Tetragonal HgZn2PBi from first principles

This crystal was built from PbZn2PAs (P4mm; itself a randomly generated crystal) by replacing Pb by Hg, then replacing As by Bi.

How was it computed?
We optimised the atoms and lattice with plane-wave PBE+D3(BJ) in GPAW, keeping the symmetry.

Computing times, on virtual CPUs of a shared server
Method | k-points | One run
PBE+D3(BJ) (GPAW) | 9×9×5 | 2.6 min on 2 CPUs
r2SCAN+rVV10 (VASP) | 9×9×5 | not given
One run is the wall time to compute the 5-atom cell from scratch, at fixed geometry with those k-points, plus any analysis of its bands, orbitals and charges, which differs between methods.

The cell's proportions changed by 24% as it relaxed. A machine-learned potential finds that this structure, once disturbed, distorts and gains at least 73 meV per atom. The density of states is a broadened average over interpolated bands, and can be 20% or more from the value at the Fermi level itself. The formation energy's elemental references include orthorhombic P.

What does the calculation predict?
Property | PBE+D3(BJ)
Formation energy (eV/atom) | 0.129
Volume per atom (Å³) | 24.15
Density of states at E_F (states/eV per atom) | 0.30

It has no band gap in PBE+D3(BJ). With 12×12×7 k-points in place of 9×9×5, PBE+D3(BJ) gives a density of states at E_F of 0.35 states/eV per atom.

What is known of its stability?
At 0 K, local-orbital LDA in the program CP2K finds it unstable against strain. In PBE+D3(BJ) it is unstable against its elements.

Where are the atoms?
The crystal is tetragonal (P4mm). Its primitive cell in POSCAR format:
HgZn2PBi
1.0
3.7908 0 0
0 3.7908 0
0 0 8.4046
P Zn Bi Hg
1 2 1 1
Direct
0 0 0.7798
0.5 0 0.6055
0 0.5 0.6055
0.5 0.5 0.3409
0.5 0.5 0.9686